Relaxed structures: Immm Na2PtO2(011) on R-3m RbErO2(0001)

5 cells of Na2PtO2(011) on 8 of RbErO2(0001), with [3-11] along [11-20]; the film is strained by +2.1% and −2.3% in the plane and +0.7% along its normal. The learned potential PET-MAD placed the film on the substrate, for up to three pairs of terminations. DFT then relaxed up to 6 Å on each side of the interface, with the rest of the substrate held and the rest of the film rigid, and the same atoms of each slab alone.

The interface (24 Er, 50 Na, 98 O, 25 Pt and 24 Rb atoms), relaxed in r2SCAN+rVV10:
221
Lattice="3.4247 -5.9318 0 11.9866 2.9659 0 0 0 53.76" pbc="T T F"
Rb 5.009 -3.042 6.915
Rb 11.859 -3.042 6.915
Rb 3.297 -0.076 6.915
Rb 10.146 -0.076 6.915
O 6.783 -3.99 8.759
O 5.071 -1.024 8.759
O 11.921 -1.024 8.759
O 10.208 1.942 8.759
O 3.466 -3.927 8.867
O 10.315 -3.927 8.867
O 1.753 -0.961 8.867
O 8.603 -0.961 8.867
Er 6.855 -1.972 9.864
Er 13.704 -1.971 9.864
Er 5.142 0.994 9.864
Er 11.992 0.994 9.864
Er 5.123 -4.949 10.012
Er 3.41 -1.983 10.012
Er 10.26 -1.983 10.012
Er 8.547 0.983 10.012
O 8.524 -2.985 11.095
O 5.158 -2.95 11.148
O 12.008 -2.95 11.148
O 3.446 0.016 11.148
O 6.811 -0.019 11.095
O 10.296 0.016 11.148
O 13.661 -0.019 11.095
O 11.948 2.947 11.095
Rb 3.425 -3.955 13.198
Rb 6.85 -3.955 13.198
Rb 10.274 -3.955 13.198
Rb 1.712 -0.989 13.198
Rb 5.137 -0.989 13.198
Rb 8.562 -0.989 13.198
Rb 11.987 -0.989 13.198
Rb 10.274 1.977 13.198
O 5.137 -4.943 15.301
O 3.425 -1.977 15.301
O 6.849 -1.977 15.301
O 10.274 -1.977 15.301
O 13.699 -1.977 15.301
O 5.137 0.989 15.301
O 8.562 0.989 15.301
O 11.987 0.989 15.301
Er 1.712 -2.966 16.431
Er 5.137 -2.966 16.431
Er 8.562 -2.966 16.431
Er 11.987 -2.966 16.431
Er 0 0 16.431
Er 3.425 0 16.431
Er 6.849 0 16.431
Er 10.274 0 16.431
O 3.425 -3.955 17.561
O 6.85 -3.955 17.561
O 10.274 -3.955 17.561
O 1.712 -0.989 17.561
O 5.137 -0.989 17.561
O 8.562 -0.989 17.561
O 11.987 -0.989 17.561
O 10.274 1.977 17.561
Rb 5.137 -4.943 19.665
Rb 3.425 -1.977 19.665
Rb 6.849 -1.977 19.665
Rb 10.274 -1.977 19.665
Rb 13.699 -1.977 19.665
Rb 5.137 0.989 19.665
Rb 8.562 0.989 19.665
Rb 11.987 0.989 19.665
O 0.025 0 21.744
O 1.713 -2.956 21.759
O 5.15 -2.956 21.75
O 8.557 -2.968 21.777
O 11.96 -2.955 21.772
O 3.422 -0.009 21.8
O 6.826 0.016 21.776
O 10.274 0.003 21.752
Er 3.426 -3.945 22.8
Er 6.835 -3.956 22.901
Er 10.287 -3.948 22.942
Er 5.163 -0.999 22.925
Er 8.548 -0.966 22.866
Er 11.987 -0.987 22.947
Er 10.269 2.011 22.879
Er 1.693 -1.002 22.958
O 13.72 -1.965 23.935
O 3.43 -2.014 24.018
O 6.869 -1.985 24.026
O 8.567 0.997 23.971
O 11.959 0.99 24.026
O 5.149 -4.956 24.078
O 10.238 -1.926 24.062
O 5.111 1.006 24.05
Rb 3.203 -4.151 25.887
Rb 8.582 -2.907 25.857
Rb 3.646 -0.199 25.871
Rb 10.188 0.339 25.853
Na 6.128 -2.07 27.836
Na 11.714 -2.129 27.838
Na 7.205 0.851 27.821
Na 12.717 0.901 27.891
Na 5.163 -5.041 28.044
O 4.239 -3.104 28.591
O 9.745 -3.129 28.556
O 10.804 -0.169 28.612
O 5.267 -0.15 28.567
O 11.795 2.829 28.588
Pt 9.143 -1.258 29.141
Pt 2.613 -4.215 29.198
Pt 8.1 -4.215 29.153
Pt 3.642 -1.249 29.194
Pt 10.174 1.705 29.171
O 7.487 -2.343 29.702
O 8.53 0.604 29.721
O 12.973 -2.368 29.752
O 2.007 -2.348 29.78
O 3.057 0.62 29.8
Na 10.992 -3.376 30.492
Na 5.516 -3.342 30.529
Na 1.034 -0.413 30.55
Na 6.542 -0.394 30.492
Na 12.018 -0.417 30.526
Na 8.158 -2.589 31.929
Na 9.184 0.374 31.936
Na 2.676 -2.595 31.961
Na 13.63 -2.596 31.952
Na 3.706 0.372 31.967
O 6.163 -3.602 32.694
O 11.637 -3.603 32.684
O 1.712 -0.638 32.702
O 7.186 -0.636 32.681
O 12.669 -0.638 32.696
Pt 4.531 -4.703 33.278
Pt 5.559 -1.737 33.278
Pt 11.038 -1.737 33.278
Pt 6.586 1.229 33.278
Pt 12.066 1.229 33.278
O 3.936 -2.854 33.884
O 9.415 -2.854 33.884
O 14.895 -2.854 33.884
O 4.963 0.112 33.884
O 10.443 0.112 33.884
Na 7.414 -3.88 34.599
Na 2.962 -0.914 34.599
Na 8.442 -0.914 34.599
Na 13.921 -0.914 34.599
Na 9.469 2.052 34.599
Na 4.567 -3.129 36.071
Na 10.046 -3.129 36.071
Na 0.115 -0.163 36.071
Na 5.594 -0.163 36.071
Na 11.074 -0.163 36.071
O 2.566 -4.153 36.785
O 8.046 -4.153 36.785
O 3.593 -1.187 36.785
O 9.073 -1.187 36.785
O 10.1 1.778 36.785
Pt 1.973 -2.303 37.39
Pt 7.452 -2.303 37.39
Pt 12.932 -2.303 37.39
Pt 3 0.663 37.39
Pt 8.48 0.663 37.39
O 5.83 -3.419 37.996
O 11.309 -3.419 37.996
O 1.377 -0.453 37.996
O 6.857 -0.453 37.996
O 12.336 -0.453 37.996
Na 3.828 -4.445 38.71
Na 9.308 -4.445 38.71
Na 4.856 -1.479 38.71
Na 10.335 -1.48 38.71
Na 11.363 1.486 38.71
Na 6.46 -3.694 40.183
Na 11.94 -3.694 40.183
Na 2.008 -0.728 40.183
Na 7.488 -0.729 40.183
Na 12.967 -0.728 40.183
O 4.46 -4.719 40.897
O 5.487 -1.753 40.897
O 10.967 -1.753 40.897
O 6.514 1.213 40.897
O 11.994 1.213 40.897
Pt 3.866 -2.868 41.501
Pt 9.346 -2.868 41.501
Pt 14.826 -2.868 41.501
Pt 4.894 0.098 41.501
Pt 10.373 0.098 41.501
O 7.723 -3.985 42.107
O 3.271 -1.019 42.107
O 8.751 -1.019 42.107
O 14.23 -1.019 42.107
O 9.778 1.947 42.107
Na 5.709 -4.992 42.82
Na 1.257 -2.026 42.82
Na 6.736 -2.026 42.82
Na 12.216 -2.026 42.82
Na 7.764 0.94 42.82
Na 2.844 -4.224 44.271
Na 8.324 -4.224 44.271
Na 3.872 -1.258 44.271
Na 9.351 -1.258 44.271
Na 10.379 1.708 44.271
O 1.854 -2.275 45.015
O 7.334 -2.275 45.015
O 12.813 -2.275 45.015
O 2.882 0.691 45.015
O 8.361 0.691 45.015
Pt 5.706 -3.378 45.61
Pt 11.186 -3.378 45.61
Pt 1.254 -0.412 45.61
Pt 6.733 -0.412 45.61
Pt 12.213 -0.412 45.61
O 4.088 -4.487 46.223
O 5.116 -1.521 46.223
O 10.595 -1.521 46.223
O 6.143 1.445 46.223
O 11.623 1.445 46.223
Na 3.171 -2.542 46.836
Na 8.651 -2.542 46.836
Na 14.13 -2.542 46.836
Na 4.199 0.424 46.836
Na 9.678 0.424 46.836

The strained slab of Immm Na2PtO2(011) alone (50 Na, 50 O and 25 Pt atoms), relaxed in r2SCAN+rVV10:
125
Lattice="3.4247 -5.9318 0 11.9866 2.9659 0 0 0 32" pbc="T T F"
Na 5.151 -5.042 6.561
Na 6.178 -2.075 6.56
Na 11.658 -2.075 6.561
Na 7.206 0.89 6.561
Na 12.685 0.891 6.559
O 4.244 -3.097 7.164
O 9.723 -3.097 7.164
O 5.271 -0.131 7.165
O 10.751 -0.131 7.165
O 11.778 2.835 7.164
Pt 2.615 -4.2 7.76
Pt 8.095 -4.201 7.76
Pt 3.643 -1.235 7.76
Pt 9.122 -1.235 7.76
Pt 10.15 1.731 7.761
O 2.016 -2.338 8.369
O 7.495 -2.338 8.369
O 12.975 -2.339 8.37
O 3.044 0.627 8.37
O 8.523 0.627 8.37
Na 5.487 -3.354 9.124
Na 10.965 -3.354 9.125
Na 1.034 -0.389 9.125
Na 6.514 -0.388 9.125
Na 11.995 -0.388 9.125
Na 2.65 -2.576 10.555
Na 8.13 -2.576 10.555
Na 13.609 -2.576 10.556
Na 3.677 0.39 10.556
Na 9.157 0.39 10.556
O 6.129 -3.583 11.296
O 11.608 -3.583 11.296
O 1.677 -0.617 11.296
O 7.156 -0.617 11.297
O 12.636 -0.617 11.296
Pt 4.498 -4.683 11.881
Pt 5.526 -1.717 11.881
Pt 11.005 -1.717 11.881
Pt 6.553 1.249 11.881
Pt 12.033 1.249 11.881
O 3.903 -2.834 12.487
O 9.383 -2.834 12.487
O 14.862 -2.833 12.487
O 4.93 0.132 12.487
O 10.41 0.132 12.487
Na 7.381 -3.86 13.202
Na 2.929 -0.894 13.202
Na 8.409 -0.894 13.202
Na 13.888 -0.894 13.202
Na 9.436 2.072 13.202
Na 4.534 -3.109 14.674
Na 10.014 -3.109 14.674
Na 0.082 -0.143 14.674
Na 5.561 -0.143 14.674
Na 11.041 -0.143 14.674
O 2.533 -4.133 15.388
O 8.013 -4.133 15.388
O 3.56 -1.167 15.388
O 9.04 -1.167 15.388
O 10.068 1.799 15.388
Pt 1.94 -2.283 15.992
Pt 7.419 -2.283 15.992
Pt 12.899 -2.282 15.992
Pt 2.967 0.683 15.992
Pt 8.447 0.683 15.992
O 5.797 -3.399 16.599
O 11.276 -3.399 16.599
O 1.344 -0.433 16.599
O 6.824 -0.433 16.599
O 12.304 -0.433 16.599
Na 3.796 -4.425 17.313
Na 9.275 -4.425 17.313
Na 4.823 -1.459 17.313
Na 10.303 -1.459 17.313
Na 11.33 1.507 17.313
Na 6.428 -3.674 18.786
Na 11.907 -3.674 18.786
Na 1.976 -0.708 18.786
Na 7.455 -0.708 18.786
Na 12.935 -0.708 18.786
O 4.427 -4.699 19.5
O 5.454 -1.733 19.5
O 10.934 -1.733 19.5
O 6.482 1.233 19.5
O 11.961 1.233 19.5
Pt 3.834 -2.848 20.104
Pt 9.313 -2.848 20.104
Pt 14.793 -2.848 20.104
Pt 4.861 0.118 20.104
Pt 10.341 0.118 20.104
O 7.69 -3.965 20.71
O 3.238 -0.999 20.71
O 8.718 -0.999 20.71
O 14.197 -0.999 20.71
O 9.745 1.967 20.71
Na 5.676 -4.972 21.423
Na 1.224 -2.006 21.423
Na 6.704 -2.006 21.423
Na 12.183 -2.006 21.423
Na 7.731 0.96 21.423
Na 2.812 -4.203 22.873
Na 8.291 -4.204 22.873
Na 3.839 -1.238 22.873
Na 9.318 -1.238 22.873
Na 10.346 1.728 22.873
O 6.274 -5.22 23.618
O 1.821 -2.254 23.618
O 7.301 -2.254 23.618
O 12.78 -2.254 23.618
O 8.328 0.712 23.618
Pt 5.673 -3.358 24.213
Pt 11.153 -3.358 24.213
Pt 1.221 -0.392 24.213
Pt 6.701 -0.392 24.213
Pt 12.18 -0.392 24.213
O 4.055 -4.466 24.826
O 5.083 -1.501 24.826
O 10.562 -1.501 24.826
O 6.11 1.465 24.826
O 11.59 1.465 24.826
Na 3.138 -2.522 25.439
Na 8.618 -2.522 25.439
Na 14.097 -2.522 25.439
Na 4.166 0.444 25.439
Na 9.645 0.444 25.439
